Relaxed structures: R-3c ZnCO3(10-14) on I-42d CuBSe2(110)

2 cells of ZnCO3(10-14) on 2 of CuBSe2(110), with [20-2-1] along [1-10]; the film is strained by +3.8% and +2.2% in the plane and −2.3% along its normal. The learned potential PET-MAD placed the film on the substrate, for up to three pairs of terminations. DFT then relaxed up to 6 Å on each side of the interface, with the rest of the substrate held and the rest of the film rigid, and the same atoms of each slab alone.

The interface (20 B, 28 C, 20 Cu, 84 O, 40 Se and 28 Zn atoms), relaxed in r2SCAN+rVV10:
220
Lattice="4.5623 5.8993 0 -7.6281 5.8993 0 0 0 50.4" pbc="T T F"
Se -0.866 0.95 6.978
Se -2.399 6.85 6.978
Se 1.321 3.395 7.632
Se -0.212 9.294 7.632
Cu -4.202 5.713 7.909
Cu 1.894 5.713 7.909
B -0.532 2.562 7.977
B -2.066 8.461 7.977
Cu -0.129 0.221 9.142
Cu -1.662 6.121 9.142
Se -1.758 3.617 9.173
Se -3.291 9.516 9.173
B -3.735 2.938 9.353
B -5.268 8.837 9.353
Se -5.447 6.767 9.56
Se 0.648 6.767 9.56
Se -4.629 3.819 11.053
Se 1.467 3.819 11.053
Cu -0.732 2.962 11.234
B -4.588 5.894 11.232
B 1.508 5.894 11.232
Cu -2.265 8.861 11.234
Se -2.596 6.506 11.367
Se 3.499 6.506 11.367
Se -5.639 6.501 12.911
Se 0.456 6.501 12.911
B 0 0 13.083
Cu -3.814 2.95 13.083
Cu 2.281 2.95 13.083
B -1.533 5.899 13.083
Se -1.615 3.823 13.255
Se -3.148 9.722 13.255
Se -0.848 0.874 14.775
Se -2.381 6.773 14.775
B -0.766 2.95 14.947
Cu -4.58 5.899 14.947
Cu 1.515 5.899 14.947
B -2.299 8.849 14.947
Se 1.222 3.551 15.119
Se -0.311 9.45 15.119
Se -1.825 3.551 16.64
Se -3.358 9.45 16.64
Cu 0 0 16.812
B -3.814 2.95 16.812
B 2.281 2.95 16.812
Cu -1.533 5.899 16.812
Se -5.429 6.773 16.984
Se 0.666 6.773 16.984
Se -4.662 3.823 18.504
Se 1.433 3.823 18.504
Cu -0.766 2.95 18.676
B -4.58 5.899 18.676
B 1.515 5.899 18.676
Cu -2.299 8.849 18.676
Se -2.592 6.501 18.848
Se 3.504 6.501 18.848
Se -5.64 6.508 20.35
Se 0.457 6.519 20.364
B 0 0.001 20.536
B -1.522 5.917 20.53
Cu -5.278 8.846 20.5
Cu -3.81 2.974 20.568
Se -1.61 3.833 20.735
Se -3.099 9.725 20.759
Se -0.861 0.87 22.222
Se -2.425 6.778 22.199
Cu -4.588 5.772 22.292
B -0.703 2.931 22.4
Cu 1.513 5.841 22.364
Se 1.264 3.509 22.523
B -2.268 8.85 22.495
Se -0.272 9.376 22.667
Cu -1.258 5.776 23.902
Cu -7.263 5.917 24.002
Se -1.723 3.487 24.157
B -5.418 8.752 24.247
Se -3.394 9.563 24.178
Se -5.114 6.743 24.368
B 0.82 8.693 24.359
Se 0.782 6.668 24.492
O 1.447 3.45 25.367
O -4.053 3.509 25.585
O 0.202 0.673 26.203
O -2.252 7.269 26.203
C 1.568 3.01 26.599
C -0.277 9.194 26.618
Zn -1.347 3.283 26.745
Zn -5.35 6.163 26.735
Zn -3.12 9.084 26.69
O -1.296 5.35 26.782
C -2.311 6.165 26.798
C 3.707 6.298 26.83
O -1.236 10.003 26.784
Zn 0.722 6.431 26.859
O 2.742 7.166 26.887
O -5.007 8.319 26.956
O 0.584 3.175 27.4
O 3.546 5.147 27.426
O -0.016 8.269 27.449
O -3.384 5.8 27.461
O -2.221 3.445 28.654
O 1.017 5.648 28.657
O -6.095 6.387 28.669
O -2.784 8.576 28.7
C -2.203 2.405 29.412
Zn 0.821 2.434 29.403
O -5.067 4.552 29.422
C -6.083 5.345 29.42
Zn -3.052 5.331 29.403
Zn 3.076 5.327 29.409
C -0.007 5.399 29.407
O -1.018 6.19 29.398
C -3.801 8.314 29.443
Zn -0.755 8.341 29.425
O -1.177 1.629 29.452
O -4.817 9.105 29.468
O 0.02 4.346 30.148
O 1.317 8.049 30.139
O -3.796 7.245 30.169
O -2.542 10.995 30.169
O 1.084 1.774 31.32
O -2.73 4.723 31.32
O 2.388 5.52 31.338
O -1.426 8.47 31.338
C 0.07 1.522 32.076
O -0.927 2.32 32.087
C -3.744 4.471 32.076
Zn -0.681 4.459 32.074
C 2.385 4.458 32.083
O -4.741 5.27 32.087
O -0.435 6.598 32.064
Zn -4.495 7.409 32.074
C -1.429 7.408 32.083
Zn 1.601 7.409 32.076
O -4.249 9.548 32.064
Zn -2.213 10.359 32.076
O 0.068 0.457 32.811
O -3.746 3.407 32.811
O 1.367 4.203 32.835
O -2.448 7.152 32.835
O -1.37 4.601 34.003
O 1.888 6.754 33.984
O -5.184 7.55 34.003
O -1.927 9.704 33.984
Zn -0.625 0.591 34.739
O -0.379 2.729 34.729
Zn -4.439 3.54 34.739
C -1.373 3.539 34.747
Zn 1.657 3.541 34.74
O -4.193 5.679 34.729
C -5.187 6.488 34.747
Zn -2.157 6.49 34.74
C 0.874 6.502 34.74
C -2.94 9.452 34.74
O -0.123 7.3 34.752
O -3.937 10.25 34.752
O -2.392 3.283 35.499
O 0.872 5.437 35.475
O -6.206 6.233 35.499
O -2.942 8.387 35.475
O 1.943 2.885 36.649
O -1.871 5.835 36.649
O 3.248 6.631 36.667
O -0.567 9.581 36.667
Zn -2.102 2.622 37.405
C 0.93 2.633 37.405
O -0.067 3.432 37.416
Zn -5.916 5.571 37.405
C -2.884 5.583 37.405
Zn 0.179 5.571 37.403
C 3.245 5.569 37.411
O -3.881 6.381 37.416
O 0.425 7.709 37.393
Zn -3.636 8.52 37.403
C -0.569 8.519 37.411
O -3.389 10.659 37.393
O 0.927 1.568 38.14
O -2.887 4.518 38.14
O 2.226 5.314 38.164
O -1.588 8.264 38.164
O -1.782 1.981 39.313
O -5.596 4.931 39.313
O -0.529 5.718 39.312
O -4.343 8.668 39.312
C -0.539 4.658 40.046
C -4.353 7.608 40.046
C 1.755 7.603 40.046
C -2.059 10.552 40.046
Zn 0.2 1.726 40.088
O 0.48 3.882 40.105
Zn 2.545 4.627 40.095
Zn -3.614 4.676 40.088
O -3.334 6.832 40.105
Zn -1.269 7.576 40.095
O 0.746 8.392 40.097
O -3.068 11.341 40.097
O -1.6 4.398 40.73
O 1.77 6.513 40.733
O -5.415 7.348 40.73
O -2.044 9.463 40.733
O -0.537 1.916 42.058
O 2.912 3.96 42.055
O -4.351 4.865 42.058
O -0.902 6.909 42.055
Zn -1.433 3.685 42.61
Zn 1.035 6.495 42.611
Zn -5.247 6.635 42.61
Zn -2.779 9.444 42.611
C -0.618 0.821 42.806
C 1.872 3.609 42.806
C -4.432 3.771 42.806
C -1.942 6.558 42.806
O -3.4 2.995 42.877
O 0.865 4.414 42.877
O -7.214 5.944 42.877
O -2.95 7.363 42.877
O 1.895 2.509 43.427
O -1.919 5.458 43.427
O 2.872 6.464 43.425
O -0.942 9.414 43.425

The strained slab of R-3c ZnCO3(10-14) alone (28 C, 84 O and 28 Zn atoms), relaxed in r2SCAN+rVV10:
140
Lattice="4.5623 5.8993 0 -7.6281 5.8993 0 0 0 30.72" pbc="T T F"
O 0.36 0.601 6.684
O -3.455 3.555 6.683
O 1.389 4.524 6.681
O -2.422 7.474 6.684
O -1.393 5.568 7.243
O 2.815 7.026 7.244
O -5.211 8.517 7.244
O -0.993 9.974 7.245
C 1.403 3.427 7.306
C 3.852 6.247 7.304
C -2.409 6.375 7.306
C 0.04 9.19 7.303
Zn -1.606 3.417 7.487
Zn 0.791 6.275 7.489
Zn -5.421 6.364 7.488
Zn -3.022 9.226 7.487
O 0.366 3.079 8.057
O 3.785 5.155 8.055
O -3.447 6.029 8.058
O -0.035 8.101 8.056
O -2.312 3.487 9.366
O 1.041 5.606 9.367
O -6.133 6.433 9.364
O -2.769 8.56 9.365
O -1.292 1.612 10.021
Zn 0.725 2.425 10.008
O -5.104 4.556 10.018
Zn 3.061 5.333 10.013
Zn -3.091 5.376 10.009
O -1.036 6.122 10.014
Zn -0.752 8.281 10.014
O -4.848 9.071 10.016
C -2.302 2.402 10.065
C -6.112 5.349 10.063
C -0.016 5.345 10.061
C -3.824 8.299 10.062
O -0.022 4.287 10.796
O -3.837 7.239 10.797
O 1.236 8.023 10.796
O -2.578 10.973 10.793
O 1.036 1.748 11.941
O -2.778 4.697 11.941
O 2.341 5.494 11.96
O -1.473 8.443 11.96
C 0.023 1.496 12.697
O -0.974 2.294 12.709
C -3.791 4.445 12.697
Zn -0.728 4.433 12.696
C 2.338 4.432 12.704
O -4.788 5.244 12.709
O -0.482 6.572 12.686
Zn -4.542 7.383 12.696
C -1.476 7.381 12.704
Zn 1.554 7.383 12.697
O -4.296 9.521 12.686
Zn -2.26 10.333 12.697
O 0.021 0.431 13.432
O -3.793 3.38 13.432
O 1.319 4.176 13.457
O -2.495 7.126 13.457
O -1.418 4.575 14.624
O 1.84 6.728 14.606
O -5.232 7.524 14.624
O -1.974 9.678 14.606
Zn -0.673 0.565 15.36
O -0.427 2.703 15.35
Zn -4.487 3.514 15.36
C -1.421 3.513 15.369
Zn 1.609 3.515 15.362
O -4.241 5.653 15.35
C -5.235 6.462 15.369
Zn -2.205 6.464 15.362
C 0.827 6.476 15.362
O -0.17 7.274 15.373
C -2.987 9.425 15.362
O -3.984 10.224 15.373
O -2.439 3.257 16.121
O 0.824 5.411 16.097
O -6.253 6.207 16.121
O -2.99 8.361 16.097
O 1.896 2.859 17.27
O -1.918 5.809 17.27
O 3.2 6.605 17.289
O -0.614 9.555 17.289
Zn -2.149 2.595 18.026
C 0.882 2.607 18.027
O -0.114 3.406 18.038
Zn -5.963 5.545 18.026
Zn 0.131 5.545 18.025
C 3.197 5.543 18.033
C -2.932 5.557 18.027
O -3.929 6.355 18.038
O 0.377 7.683 18.015
Zn -3.683 8.494 18.025
C -0.617 8.493 18.033
O -3.437 10.633 18.015
O 0.88 1.542 18.761
O -2.934 4.492 18.761
O 2.179 5.288 18.786
O -1.635 8.238 18.786
O -1.83 1.955 19.934
O -5.644 4.905 19.934
O -0.576 5.692 19.934
O -4.39 8.642 19.934
Zn 0.153 1.7 20.71
O 0.433 3.856 20.726
Zn -3.661 4.65 20.71
C -0.586 4.632 20.668
Zn 2.498 4.601 20.716
O -3.381 6.806 20.726
C -4.4 7.582 20.668
Zn -1.317 7.55 20.716
C 1.708 7.577 20.668
O 0.699 8.366 20.719
C -2.107 10.526 20.668
O -3.115 11.315 20.719
O -1.648 4.372 21.352
O 1.723 6.487 21.355
O -5.462 7.322 21.352
O -2.091 9.436 21.355
O -0.584 1.89 22.68
O 2.865 3.934 22.676
O -4.398 4.839 22.68
O -0.95 6.883 22.676
Zn -1.48 3.659 23.231
Zn 0.988 6.469 23.233
Zn -5.294 6.609 23.231
Zn -2.826 9.418 23.233
C -0.665 0.795 23.428
C 1.825 3.583 23.427
C -4.479 3.745 23.428
C -1.989 6.532 23.427
O -3.447 2.969 23.499
O 0.817 4.388 23.498
O -7.261 5.918 23.499
O -2.997 7.337 23.498
O 1.848 2.483 24.048
O -1.966 5.432 24.048
O 2.825 6.438 24.047
O -0.989 9.388 24.047
